Relaxed point defects in GeSe (Pnma)

Each is one defect in a periodic cell, named by the atoms that it adds and removes. Nearby atoms may have rearranged, and its site needn't be the most stable one. Unless it was free, the lattice is the bulk crystal's, which may come from another functional.

One Se vacancy (Ge24Se23, charge +2), loosely relaxed in r2SCAN+rVV10:
47
Lattice="0 -3.7977 -9.0926 0 -11.3931 0 -10.9562 0 -4.5463" pbc="T T T"
Se -9.276 -8.521 -11.474
Se -9.294 -4.712 -11.459
Se -9.259 -12.333 -11.43
Ge -6.803 -12.32 -10.816
Ge -6.767 -8.461 -10.832
Ge -6.851 -4.687 -10.795
Ge -1.281 -8.547 -9.599
Ge -1.217 -12.039 -9.167
Se -7.094 -10.397 -9.165
Ge -1.336 -5.033 -9.187
Se -3.744 -12.465 -9.103
Se -3.803 -8.571 -9.136
Se -7.164 -6.591 -9.14
Se -3.834 -4.714 -9.098
Se -7.206 -2.806 -9.13
Ge -9.566 -10.419 -8.586
Ge -9.64 -6.637 -8.515
Ge -9.681 -2.822 -8.524
Ge -4.314 -10.5 -7.538
Ge -4.234 -6.701 -7.456
Ge -4.206 -2.877 -7.341
Se -9.305 -12.276 -6.879
Se -1.757 -10.546 -6.901
Se -9.24 -8.551 -6.88
Se -1.646 -6.576 -6.889
Se -9.285 -4.727 -6.86
Se -1.717 -2.833 -6.652
Ge -6.81 -12.379 -6.374
Ge -6.752 -8.42 -6.34
Ge -6.801 -4.696 -6.284
Ge -1.146 -8.592 -5.297
Ge -1.412 -12.301 -5.022
Ge -1.275 -4.74 -5.045
Se -7.052 -10.402 -4.697
Se -7.119 -6.608 -4.599
Se -7.146 -2.802 -4.62
Se -3.877 -12.448 -4.5
Se -3.661 -8.603 -4.532
Se -3.707 -4.833 -4.379
Ge -9.591 -2.829 -4.054
Ge -9.582 -10.415 -4.018
Ge -9.56 -6.655 -4.037
Ge -4.836 -10.472 -3.2
Ge -4.014 -6.782 -2.759
Ge -4.102 -2.919 -2.724
Se -1.539 -6.738 -2.076
Se -1.608 -2.785 -2.082

One Se vacancy (Ge24Se23, charge -2), relaxed in r2SCAN+rVV10:
47
Lattice="0 -3.7977 -9.0926 0 -11.3931 0 -10.9562 0 -4.5463" pbc="T T T"
Ge -9.831 -14.241 -13.137
Se -9.247 -12.34 -11.473
Se -9.282 -8.541 -11.482
Se -9.3 -4.741 -11.456
Ge -6.706 -12.34 -10.909
Ge -6.787 -8.509 -10.895
Ge -6.753 -4.683 -10.897
Ge -1.641 -4.553 -9.722
Ge -1.436 -8.557 -9.553
Se -7.095 -10.444 -9.228
Se -7.117 -6.604 -9.216
Se -7.128 -2.803 -9.191
Se -3.69 -12.429 -9.067
Se -3.842 -8.59 -8.847
Ge -9.587 -10.423 -8.695
Ge -9.586 -6.629 -8.688
Se -3.905 -4.877 -8.741
Ge -9.622 -2.84 -8.668
Ge -3.983 -10.592 -7.271
Ge -4.042 -2.846 -7.275
Se -9.353 -12.312 -6.994
Se -9.254 -8.524 -7.003
Ge -4.106 -6.79 -6.955
Se -9.321 -4.734 -6.972
Se -1.555 -2.846 -6.764
Se -1.556 -10.416 -6.66
Se -1.596 -6.681 -6.629
Ge -6.894 -12.277 -6.327
Ge -6.791 -8.521 -6.269
Ge -6.85 -4.695 -6.333
Ge -1.197 -12.364 -5.054
Ge -1.379 -4.734 -5.006
Ge -1.516 -8.585 -4.825
Se -7.237 -2.805 -4.668
Se -7.285 -10.422 -4.641
Se -3.97 -8.559 -4.577
Se -7.215 -6.597 -4.646
Se -3.877 -4.662 -4.584
Se -3.556 -12.175 -4.296
Ge -9.697 -6.675 -4.051
Ge -9.723 -2.821 -4.034
Ge -4.237 -6.667 -2.97
Ge -4.123 -2.762 -2.853
Se -1.788 -6.556 -2.265
Ge -3.276 -10.613 -2.123
Se -1.743 -2.849 -2.087
Ge -1.434 -8.855 -1.195

One Se vacancy (Ge24Se23, charge +1, atomic moments summing to 0.5 μB), relaxed in r2SCAN+rVV10:
47
Lattice="0 -3.7977 -9.0926 0 -11.3931 0 -10.9562 0 -4.5463" pbc="T T T"
Se -9.293 -8.505 -11.471
Se -9.259 -12.322 -11.425
Se -9.282 -4.71 -11.44
Ge -6.809 -8.48 -10.859
Ge -6.805 -12.286 -10.808
Ge -6.843 -4.687 -10.77
Ge -1.394 -4.548 -9.638
Ge -1.305 -12.409 -9.547
Se -7.115 -10.397 -9.165
Se -3.763 -12.482 -9.084
Se -3.747 -8.595 -9.076
Se -7.128 -6.609 -9.137
Se -7.179 -2.784 -9.119
Se -3.824 -4.772 -9.024
Ge -9.582 -10.414 -8.55
Ge -9.613 -6.636 -8.544
Ge -9.653 -2.814 -8.524
Ge -4.098 -10.529 -7.436
Ge -4.076 -6.725 -7.368
Ge -4.152 -2.915 -7.323
Se -9.255 -12.281 -6.86
Se -9.234 -8.53 -6.866
Se -9.271 -4.73 -6.881
Se -1.64 -10.528 -6.815
Se -1.572 -6.693 -6.745
Se -1.672 -2.869 -6.662
Ge -6.761 -12.374 -6.333
Ge -6.731 -8.384 -6.328
Ge -6.787 -4.679 -6.271
Ge -1.335 -8.632 -5.083
Ge -1.389 -12.324 -5.017
Ge -1.292 -4.795 -5.025
Se -7.037 -10.396 -4.671
Se -7.146 -6.585 -4.597
Se -7.154 -2.802 -4.599
Se -3.886 -12.408 -4.486
Se -3.842 -8.591 -4.531
Se -3.749 -4.814 -4.424
Ge -9.652 -2.806 -4.063
Ge -9.554 -10.418 -3.992
Ge -9.622 -6.633 -4.037
Ge -4.876 -10.506 -3.12
Ge -4.092 -6.744 -2.782
Ge -4.109 -2.899 -2.764
Se -1.608 -6.758 -2.146
Se -1.635 -2.753 -2.146
Ge -1.286 -4.731 -0.548

One Se vacancy (Ge24Se23, charge -1, atomic moments summing to 0.6 μB), relaxed in r2SCAN+rVV10:
47
Lattice="0 -3.7977 -9.0926 0 -11.3931 0 -10.9562 0 -4.5463" pbc="T T T"
Ge -9.728 -14.175 -13.091
Ge -9.773 -10.409 -13.075
Ge -9.738 -6.607 -13.105
Se -9.34 -12.291 -11.411
Se -9.336 -8.457 -11.391
Se -9.331 -4.701 -11.44
Ge -6.821 -12.276 -10.856
Ge -6.849 -8.466 -10.844
Ge -6.824 -4.682 -10.81
Ge -1.379 -8.471 -9.646
Ge -1.586 -4.63 -9.608
Se -3.709 -12.756 -9.365
Se -7.19 -10.39 -9.163
Se -7.194 -6.585 -9.14
Se -7.205 -2.771 -9.15
Se -3.808 -8.664 -8.992
Se -3.946 -4.956 -8.87
Ge -9.677 -10.49 -8.682
Ge -9.692 -6.54 -8.715
Ge -9.691 -2.798 -8.589
Ge -3.939 -10.76 -7.565
Ge -4.198 -2.928 -7.406
Ge -4.114 -6.888 -7.108
Se -9.344 -8.511 -7.04
Se -9.356 -12.289 -6.912
Se -9.351 -4.714 -6.937
Se -1.601 -10.563 -6.756
Se -1.717 -2.888 -6.78
Se -1.622 -6.755 -6.674
Ge -6.841 -12.267 -6.261
Ge -6.878 -4.679 -6.29
Ge -6.801 -8.48 -6.2
Ge -1.414 -4.759 -5.054
Ge -1.544 -12.437 -4.993
Ge -1.502 -8.671 -4.982
Se -7.263 -10.372 -4.576
Se -7.26 -6.592 -4.606
Se -7.257 -2.799 -4.613
Se -3.93 -8.673 -4.467
Se -3.886 -4.807 -4.54
Se -3.929 -12.275 -4.424
Ge -4.158 -6.768 -2.893
Ge -4.234 -2.813 -2.915
Se -1.604 -6.515 -2.31
Se -1.778 -2.766 -2.176
Ge -2.202 -10.161 -1.942
Ge -0.57 -8.432 -1.01

One Ge vacancy (Ge23Se24, charge -2), loosely relaxed in r2SCAN+rVV10:
47
Lattice="0 -3.7977 -9.0926 0 -11.3931 0 -10.9562 0 -4.5463" pbc="T T T"
Ge -9.609 -10.486 -12.991
Ge -9.638 -6.559 -12.996
Se -9.33 -12.327 -11.395
Se -9.229 -8.511 -11.384
Se -9.356 -4.7 -11.42
Ge -6.924 -12.277 -10.9
Ge -6.932 -4.694 -10.939
Ge -6.75 -8.489 -10.792
Ge -1.306 -12.374 -9.608
Ge -1.29 -8.561 -9.59
Se -7.129 -2.812 -9.22
Se -7.068 -10.392 -9.113
Se -7.031 -6.586 -9.138
Se -3.783 -12.389 -9
Se -3.778 -8.589 -9.002
Se -3.746 -4.796 -9.016
Ge -9.553 -10.436 -8.669
Ge -9.513 -6.618 -8.699
Ge -9.569 -2.823 -8.639
Ge -4.177 -10.507 -7.332
Ge -4.155 -6.697 -7.341
Ge -4.134 -2.914 -7.327
Se -9.268 -12.333 -6.972
Se -9.297 -8.507 -6.953
Se -9.287 -4.735 -6.949
Se -1.632 -2.86 -6.757
Se -1.676 -10.457 -6.706
Se -1.656 -6.683 -6.719
Ge -6.859 -4.688 -6.26
Ge -6.811 -12.198 -6.217
Ge -6.855 -8.585 -6.244
Ge -1.288 -12.368 -5.064
Ge -1.236 -4.755 -5.092
Ge -1.345 -8.566 -5.009
Se -7.439 -10.405 -4.652
Se -7.178 -6.6 -4.603
Se -7.194 -2.79 -4.598
Se -3.799 -12.406 -4.517
Se -3.834 -8.584 -4.5
Se -3.749 -4.791 -4.482
Ge -4.265 -10.515 -2.855
Ge -4.179 -6.688 -2.818
Ge -4.146 -2.905 -2.82
Se -1.741 -10.46 -2.206
Se -1.689 -6.668 -2.176
Se -1.653 -2.866 -2.18
Ge -1.275 -0.941 -0.532

One Ge vacancy (Ge23Se24, charge -1, atomic moments summing to 0.7 μB), loosely relaxed in r2SCAN+rVV10:
47
Lattice="0 -3.7977 -9.0926 0 -11.3931 0 -10.9562 0 -4.5463" pbc="T T T"
Ge -9.681 -10.483 -12.947
Ge -9.721 -6.599 -12.945
Se -9.285 -12.324 -11.359
Se -9.325 -4.732 -11.38
Se -9.203 -8.526 -11.332
Ge -6.875 -4.666 -10.974
Ge -6.856 -12.273 -10.911
Ge -6.687 -8.475 -10.831
Ge -1.306 -12.358 -9.601
Ge -1.308 -8.57 -9.612
Ge -1.271 -4.761 -9.609
Se -6.977 -6.548 -9.185
Se -7.071 -2.804 -9.227
Se -7.01 -10.38 -9.149
Se -3.776 -12.396 -8.995
Se -3.778 -8.597 -8.995
Se -3.743 -4.814 -8.997
Ge -9.479 -10.422 -8.757
Ge -9.444 -6.59 -8.789
Ge -9.515 -2.799 -8.704
Ge -4.177 -10.518 -7.33
Ge -4.166 -6.716 -7.333
Ge -4.126 -2.925 -7.313
Se -9.257 -12.305 -7.04
Se -9.27 -8.493 -7.05
Se -9.29 -4.725 -7.026
Se -1.69 -10.446 -6.686
Se -1.678 -6.688 -6.683
Se -1.647 -2.854 -6.739
Ge -6.887 -4.703 -6.261
Ge -6.842 -12.218 -6.187
Ge -6.869 -8.601 -6.196
Ge -1.303 -4.743 -5.056
Ge -1.331 -12.362 -5.044
Ge -1.384 -8.562 -4.971
Se -7.508 -10.425 -4.626
Se -7.243 -6.618 -4.606
Se -7.272 -2.797 -4.614
Se -3.825 -12.389 -4.494
Se -3.863 -8.598 -4.463
Se -3.792 -4.783 -4.49
Ge -4.185 -10.514 -2.783
Ge -4.206 -6.682 -2.811
Ge -4.153 -2.9 -2.816
Se -1.691 -10.469 -2.194
Se -1.718 -6.675 -2.185
Se -1.67 -2.862 -2.187

One interstitial Se atom (Ge24Se25, charge -2), relaxed in r2SCAN+rVV10:
49
Lattice="0 -3.7977 -9.0926 0 -11.3931 0 -10.9562 0 -4.5463" pbc="T T T"
Ge -9.771 -10.347 -12.937
Ge -9.03 -13.639 -12.791
Se -6.804 -12.801 -11.723
Se -9.303 -4.489 -11.602
Se -9.417 -8.264 -11.519
Se -9.758 -11.96 -10.977
Ge -7.003 -8.454 -10.836
Ge -6.908 -4.514 -10.825
Ge -6.277 -12.196 -9.412
Se -3.827 -8.623 -9.163
Se -7.244 -6.496 -9.216
Se -3.49 -12.481 -9.063
Se -3.8 -4.875 -9.128
Se -7.59 -10.031 -8.944
Se -7.276 -3.077 -8.808
Ge -9.751 -6.586 -8.546
Ge -9.812 -2.81 -8.433
Ge -10.122 -10.373 -8.322
Ge -4.084 -10.549 -7.468
Ge -4.128 -6.757 -7.448
Ge -4.031 -2.945 -7.362
Se -1.54 -3.057 -6.93
Se -9.244 -12.312 -6.805
Se -1.676 -10.44 -6.825
Se -9.478 -8.403 -6.775
Se -1.614 -6.735 -6.807
Se -9.507 -4.731 -6.79
Ge -6.907 -8.37 -6.616
Ge -6.642 -12.594 -6.502
Ge -6.981 -4.788 -6.309
Ge -1.145 -12.475 -5.314
Se -6.75 -10.544 -5.154
Ge -1.32 -8.611 -5.123
Ge -1.289 -4.852 -5.138
Se -3.776 -12.575 -4.907
Se -3.789 -8.593 -4.628
Se -7.256 -6.63 -4.584
Se -3.783 -4.894 -4.576
Se -7.078 -2.828 -4.608
Ge -9.595 -2.603 -4.253
Ge -4.862 -10.63 -3.358
Ge -4.142 -2.866 -3.085
Ge -4.155 -6.793 -2.887
Se -1.659 -2.911 -2.363
Se -1.629 -10.499 -2.186
Se -1.67 -6.731 -2.249
Ge -0.993 -8.648 -0.605
Ge -1.343 -4.778 -0.638
Ge -1.338 -1.018 -0.608

One interstitial Se atom (Ge24Se25, charge -1, atomic moments summing to 0.7 μB), loosely relaxed in r2SCAN+rVV10:
49
Lattice="0 -3.7977 -9.0926 0 -11.3931 0 -10.9562 0 -4.5463" pbc="T T T"
Ge -9.764 -10.366 -12.934
Se -6.622 -12.839 -11.71
Se -9.269 -4.469 -11.59
Se -9.392 -8.277 -11.518
Se -9.683 -11.941 -10.942
Ge -6.948 -8.395 -10.904
Ge -6.858 -4.532 -10.812
Ge -1.395 -8.618 -9.666
Ge -6.415 -12.345 -9.391
Se -7.242 -6.511 -9.221
Se -3.805 -12.437 -9.055
Se -3.877 -8.632 -9.127
Se -3.85 -4.87 -9.118
Se -7.384 -10.021 -8.963
Se -7.347 -3.155 -8.773
Ge -9.864 -10.352 -8.516
Ge -9.758 -6.581 -8.517
Ge -9.946 -2.849 -8.385
Ge -4.137 -10.486 -7.366
Ge -4.161 -6.751 -7.432
Ge -4.105 -2.987 -7.353
Se -1.582 -2.977 -7.008
Se -1.676 -10.47 -6.875
Se -1.621 -6.736 -6.872
Se -9.354 -12.268 -6.848
Se -9.481 -8.398 -6.78
Se -9.53 -4.742 -6.741
Ge -6.837 -12.481 -6.531
Ge -6.932 -8.308 -6.515
Ge -6.987 -4.775 -6.26
Ge -1.086 -12.473 -5.346
Ge -1.273 -4.826 -5.257
Ge -1.262 -8.616 -5.179
Se -6.696 -10.486 -5.148
Se -3.723 -12.567 -4.817
Se -3.717 -8.64 -4.639
Se -3.745 -4.881 -4.631
Se -7.094 -2.771 -4.638
Se -7.233 -6.619 -4.512
Ge -9.588 -2.597 -4.2
Ge -8.893 -9.848 -3.708
Ge -4.402 -10.681 -3.159
Ge -4.136 -2.922 -3.074
Ge -4.17 -6.786 -2.966
Se -1.758 -10.533 -2.284
Se -1.707 -6.74 -2.258
Se -1.673 -2.94 -2.304
Ge -1.218 -8.676 -0.689
Ge -1.388 -1.003 -0.612

One interstitial Ge atom (Ge25Se24, charge +4), loosely relaxed in r2SCAN+rVV10:
49
Lattice="0 -3.7977 -9.0926 0 -11.3931 0 -10.9562 0 -4.5463" pbc="T T T"
Ge -9.765 -10.36 -13.088
Se -9.206 -4.73 -11.468
Se -9.412 -12.373 -11.428
Se -9.255 -8.513 -11.426
Ge -6.741 -8.495 -10.866
Ge -6.7 -4.663 -10.724
Ge -6.099 -12.36 -9.884
Ge -1.312 -8.622 -9.555
Ge -1.357 -4.687 -9.551
Se -7.138 -6.622 -9.178
Se -3.783 -8.613 -9.077
Se -3.839 -4.81 -9.078
Se -3.865 -12.388 -9.014
Se -7.13 -10.319 -9.027
Se -7.348 -2.813 -8.925
Ge -9.671 -6.517 -8.767
Ge -9.718 -10.574 -8.654
Ge -10.536 -2.844 -8.177
Ge -4.14 -6.73 -7.389
Ge -4.183 -2.969 -7.372
Ge -4.156 -10.411 -7.307
Se -9.394 -8.509 -7.099
Se -9.305 -4.782 -6.905
Se -9.457 -12.262 -6.762
Se -1.655 -10.523 -6.799
Se -1.648 -6.662 -6.804
Se -1.728 -2.813 -6.813
Ge -6.77 -4.434 -6.678
Ge -6.985 -12.51 -6.524
Ge -6.874 -8.452 -6.413
Ge -1.296 -8.568 -5.151
Ge -1.385 -4.753 -5.16
Ge -1.445 -12.352 -5.066
Se -7.143 -2.842 -4.754
Se -7.186 -10.345 -4.673
Se -7.18 -6.648 -4.568
Se -3.884 -12.377 -4.524
Se -3.762 -8.589 -4.516
Se -3.828 -4.811 -4.543
Ge -9.743 -10.552 -4.07
Ge -9.627 -2.852 -4.023
Ge -7.142 -8.525 -3.067
Ge -4.244 -2.919 -2.927
Ge -4.065 -10.473 -2.833
Ge -4.024 -6.688 -2.844
Se -1.609 -10.514 -2.29
Se -1.542 -6.594 -2.308
Se -1.705 -2.874 -2.096
Ge -0.606 -8.54 -0.98

One interstitial Ge atom (Ge25Se24, charge +2), loosely relaxed in r2SCAN+rVV10:
49
Lattice="0 -3.7977 -9.0926 0 -11.3931 0 -10.9562 0 -4.5463" pbc="T T T"
Se -9.248 -8.507 -11.577
Se -9.536 -12.312 -11.472
Se -9.294 -4.725 -11.521
Ge -6.82 -8.51 -10.833
Ge -6.857 -4.64 -10.78
Ge -7.355 -12.355 -10.44
Ge -1.392 -12.387 -9.489
Ge -1.37 -8.558 -9.495
Ge -1.383 -4.805 -9.464
Se -7.21 -6.609 -9.183
Se -3.889 -12.382 -9.064
Se -7.36 -10.369 -9.075
Se -3.854 -8.62 -9.068
Se -3.886 -4.812 -9.103
Se -7.406 -2.87 -8.96
Ge -9.703 -6.589 -8.578
Ge -9.887 -10.396 -8.444
Ge -10.036 -2.841 -8.292
Ge -4.136 -6.728 -7.369
Ge -4.226 -2.918 -7.438
Ge -4.073 -10.49 -7.338
Se -1.543 -10.519 -6.878
Se -9.38 -8.461 -6.879
Se -1.591 -6.627 -6.926
Se -9.374 -12.283 -6.758
Se -9.324 -4.775 -6.787
Se -1.741 -2.886 -6.813
Ge -6.808 -12.304 -6.353
Ge -6.905 -8.489 -6.444
Ge -6.776 -4.612 -6.371
Ge -0.84 -8.546 -5.37
Ge -1.256 -12.393 -5.159
Ge -1.246 -4.779 -5.193
Se -7.22 -10.348 -4.667
Se -3.246 -8.591 -4.644
Se -7.106 -6.655 -4.634
Se -7.038 -2.773 -4.642
Se -3.728 -12.396 -4.515
Se -3.707 -4.797 -4.54
Ge -9.534 -2.8 -4.18
Ge -9.718 -10.45 -4.071
Ge -9.62 -6.602 -4.126
Ge -5.78 -8.556 -3.268
Ge -3.859 -10.449 -2.97
Ge -3.823 -6.738 -2.955
Ge -4.076 -2.918 -2.843
Se -1.563 -10.497 -2.116
Se -1.527 -6.666 -2.096
Se -1.621 -2.888 -2.115

One interstitial Ge atom (Ge25Se24, charge +1, atomic moments summing to 0.5 μB), loosely relaxed in r2SCAN+rVV10:
49
Lattice="0 -3.7977 -9.0926 0 -11.3931 0 -10.9562 0 -4.5463" pbc="T T T"
Se -9.245 -8.496 -11.571
Se -9.578 -12.255 -11.505
Se -9.266 -4.685 -11.482
Ge -6.815 -8.5 -10.854
Ge -6.834 -4.593 -10.722
Ge -7.428 -12.4 -10.426
Ge -1.375 -12.408 -9.489
Ge -1.34 -8.571 -9.53
Ge -1.351 -4.802 -9.5
Se -7.217 -6.6 -9.181
Se -7.349 -10.366 -9.113
Se -3.827 -8.611 -9.072
Se -3.858 -4.824 -9.079
Se -3.868 -12.411 -9.04
Se -7.342 -2.886 -8.826
Ge -9.724 -6.6 -8.589
Ge -9.867 -10.384 -8.43
Ge -10.031 -2.834 -8.321
Ge -4.102 -6.735 -7.359
Ge -4.197 -2.947 -7.394
Ge -4.091 -10.493 -7.347
Se -1.56 -10.51 -6.891
Se -9.354 -8.445 -6.87
Se -1.564 -6.644 -6.893
Se -9.376 -12.276 -6.761
Se -9.458 -4.765 -6.795
Se -1.69 -2.91 -6.822
Ge -6.864 -8.424 -6.463
Ge -6.921 -4.583 -6.527
Ge -6.813 -12.309 -6.352
Ge -0.916 -8.57 -5.322
Ge -1.264 -12.389 -5.179
Ge -1.232 -4.788 -5.177
Se -7.217 -10.302 -4.68
Se -7.004 -6.617 -4.672
Se -7.059 -2.786 -4.687
Se -3.733 -12.428 -4.57
Se -3.304 -8.63 -4.594
Se -3.684 -4.82 -4.546
Ge -9.501 -6.574 -4.174
Ge -9.701 -10.424 -4.067
Ge -9.531 -2.768 -4.142
Ge -5.88 -8.563 -3.196
Ge -3.94 -10.508 -2.903
Ge -3.849 -6.767 -2.929
Ge -4.078 -2.927 -2.885
Se -1.617 -2.89 -2.159
Se -1.538 -10.506 -2.115
Se -1.521 -6.697 -2.095

Se in place of one Ge atom (Ge23Se25, charge +2), loosely relaxed in r2SCAN+rVV10:
48
Lattice="0 -3.7977 -9.0926 0 -11.3931 0 -10.9562 0 -4.5463" pbc="T T T"
Se -9.335 -8.577 -11.604
Se -9.133 -12.353 -11.516
Se -8.828 -4.92 -11.222
Ge -6.928 -8.462 -10.883
Ge -6.606 -12.267 -10.698
Ge -6.268 -4.612 -10.558
Ge -1.408 -4.809 -9.559
Ge -1.396 -12.393 -9.511
Ge -1.405 -8.544 -9.54
Se -7.652 -6.521 -9.334
Se -7.32 -10.357 -9.203
Se -3.861 -12.389 -8.993
Se -3.871 -8.597 -9.009
Se -7.087 -2.734 -9.004
Se -3.873 -4.825 -8.93
Ge -9.814 -10.441 -8.562
Ge -9.646 -2.837 -8.59
Ge -10.23 -6.608 -8.31
Ge -4.118 -10.495 -7.308
Ge -4.102 -2.892 -7.267
Ge -4.126 -6.765 -7.249
Se -9.343 -12.308 -6.902
Se -1.615 -10.495 -6.772
Se -9.523 -8.571 -6.809
Se -1.618 -6.682 -6.762
Se -9.444 -4.649 -6.807
Se -1.584 -2.891 -6.789
Ge -7.028 -8.31 -6.592
Ge -6.828 -12.349 -6.491
Ge -6.912 -4.707 -6.424
Ge -1.258 -12.382 -5.093
Ge -1.271 -8.585 -5.106
Ge -1.318 -4.767 -5.1
Se -6.984 -10.3 -4.823
Se -7.146 -6.599 -4.724
Se -7.054 -2.799 -4.742
Se -3.734 -12.396 -4.515
Se -3.749 -8.62 -4.512
Se -3.778 -4.796 -4.51
Ge -9.6 -6.642 -4.202
Ge -9.492 -2.762 -4.058
Se -9.174 -10.411 -3.932
Ge -4.107 -10.531 -2.856
Ge -4.136 -6.72 -2.881
Ge -4.162 -2.896 -2.844
Se -1.727 -2.882 -2.156
Se -1.711 -10.488 -2.116
Se -1.688 -6.681 -2.119

Se in place of one Ge atom (Ge23Se25, charge +1, atomic moments summing to 0.7 μB), loosely relaxed in r2SCAN+rVV10:
48
Lattice="0 -3.7977 -9.0926 0 -11.3931 0 -10.9562 0 -4.5463" pbc="T T T"
Ge -9.67 -10.4 -13.055
Se -9.307 -8.428 -11.483
Se -9.055 -4.748 -11.462
Se -9.371 -12.064 -11.156
Ge -6.873 -12.183 -10.785
Ge -6.828 -8.376 -10.84
Ge -6.456 -4.63 -10.652
Ge -1.343 -12.4 -9.575
Ge -1.344 -8.568 -9.593
Ge -1.375 -4.809 -9.608
Se -7.334 -6.552 -9.157
Se -7.073 -10.273 -9.124
Se -7.117 -2.736 -9.103
Se -3.815 -12.409 -9.028
Se -3.808 -8.616 -9.023
Se -3.866 -4.826 -9.004
Ge -9.557 -10.431 -8.726
Ge -9.629 -2.879 -8.644
Ge -9.885 -6.625 -8.459
Ge -4.155 -10.523 -7.347
Ge -4.155 -6.751 -7.325
Ge -4.122 -2.908 -7.329
Se -9.324 -12.317 -7.045
Se -9.421 -8.566 -6.855
Se -9.362 -4.699 -6.866
Se -1.679 -10.489 -6.755
Se -1.636 -2.908 -6.762
Se -1.667 -6.688 -6.732
Ge -6.835 -12.389 -6.502
Ge -6.949 -8.356 -6.407
Ge -6.859 -4.75 -6.332
Ge -1.333 -12.398 -5.087
Ge -1.335 -8.596 -5.068
Ge -1.327 -4.793 -5.069
Se -7.08 -10.429 -4.76
Se -7.127 -2.795 -4.732
Se -7.198 -6.595 -4.595
Se -3.805 -12.409 -4.498
Se -3.809 -8.614 -4.47
Se -3.798 -4.818 -4.485
Ge -9.583 -2.809 -4.104
Se -9.295 -10.609 -3.997
Ge -4.111 -10.532 -2.808
Ge -4.152 -6.72 -2.808
Ge -4.153 -2.923 -2.827
Se -1.664 -10.504 -2.179
Se -1.673 -6.692 -2.158
Se -1.682 -2.886 -2.2

Ge in place of one Se atom (Ge25Se23, charge -2), loosely relaxed in r2SCAN+rVV10:
48
Lattice="0 -3.7977 -9.0926 0 -11.3931 0 -10.9562 0 -4.5463" pbc="T T T"
Se -9.244 -12.314 -11.482
Se -9.192 -8.519 -11.454
Se -9.193 -4.723 -11.471
Ge -6.746 -12.199 -10.786
Ge -6.707 -8.572 -10.763
Ge -6.693 -4.671 -10.833
Se -7.197 -10.391 -9.154
Se -7.087 -2.779 -9.153
Se -7.074 -6.607 -9.143
Se -3.687 -12.409 -9.005
Se -3.772 -8.584 -8.989
Se -3.71 -4.814 -8.983
Ge -9.559 -6.637 -8.647
Ge -9.571 -2.812 -8.626
Ge -10.519 -10.437 -8.234
Ge -4.146 -10.534 -7.356
Ge -4.084 -6.69 -7.296
Ge -4.019 -2.915 -7.337
Se -9.253 -4.716 -6.976
Se -9.38 -12.394 -6.88
Se -9.396 -8.43 -6.879
Se -1.669 -10.456 -6.692
Se -1.555 -2.893 -6.694
Se -1.624 -6.705 -6.639
Ge -6.875 -12.23 -6.398
Ge -6.912 -8.512 -6.397
Ge -6.771 -4.7 -6.33
Ge -1.346 -12.329 -5.022
Ge -1.438 -8.614 -4.959
Ge -1.328 -4.792 -4.97
Se -7.205 -10.386 -4.689
Se -7.123 -6.61 -4.673
Se -7.08 -2.786 -4.68
Se -3.811 -12.411 -4.541
Se -3.899 -8.596 -4.499
Se -3.841 -4.795 -4.518
Ge -9.615 -6.617 -4.052
Ge -9.554 -2.84 -4.06
Ge -9.662 -10.415 -4.021
Ge -4.18 -2.901 -2.851
Ge -3.986 -10.537 -2.819
Ge -4.236 -6.701 -2.823
Ge -1.575 -10.459 -2.165
Se -1.731 -6.664 -2.23
Se -1.697 -2.89 -2.222
Ge -1.217 -8.568 -0.568
Ge -1.33 -4.777 -0.581
Ge -1.241 -0.967 -0.562

Ge in place of one Se atom (Ge25Se23, charge -1, atomic moments summing to 0.6 μB), loosely relaxed in r2SCAN+rVV10:
48
Lattice="0 -3.7977 -9.0926 0 -11.3931 0 -10.9562 0 -4.5463" pbc="T T T"
Se -9.213 -12.34 -11.471
Se -9.178 -4.737 -11.474
Se -9.199 -8.53 -11.447
Ge -6.721 -12.211 -10.768
Ge -6.708 -8.577 -10.762
Ge -6.705 -4.67 -10.805
Ge -1.347 -8.554 -9.617
Se -7.166 -10.4 -9.141
Se -7.087 -6.609 -9.149
Se -7.103 -2.78 -9.131
Se -3.715 -12.405 -9.011
Se -3.799 -8.577 -8.99
Se -3.756 -4.811 -8.968
Ge -9.576 -6.645 -8.648
Ge -9.595 -2.818 -8.617
Ge -10.476 -10.453 -8.238
Ge -4.181 -10.525 -7.356
Ge -4.117 -6.694 -7.282
Ge -4.041 -2.91 -7.318
Se -9.294 -4.733 -6.963
Se -9.394 -12.392 -6.868
Se -9.392 -8.459 -6.89
Se -1.672 -10.444 -6.722
Se -1.624 -6.689 -6.69
Se -1.565 -2.885 -6.736
Ge -6.877 -12.25 -6.405
Ge -6.905 -8.519 -6.398
Ge -6.814 -4.718 -6.354
Ge -1.273 -12.334 -5.087
Ge -1.362 -8.586 -5.026
Ge -1.305 -4.778 -5.02
Se -7.167 -10.398 -4.69
Se -7.163 -6.619 -4.684
Se -7.079 -2.802 -4.694
Se -3.749 -12.366 -4.496
Se -3.839 -8.599 -4.48
Se -3.811 -4.779 -4.519
Ge -9.538 -2.858 -4.054
Ge -9.601 -10.432 -4.036
Ge -9.627 -6.639 -4.011
Ge -4.203 -2.884 -2.852
Ge -3.999 -10.494 -2.789
Ge -4.228 -6.687 -2.839
Se -1.72 -6.632 -2.208
Se -1.714 -2.882 -2.183
Ge -1.525 -10.477 -2.137
Ge -1.302 -8.522 -0.617
Ge -1.308 -0.992 -0.547
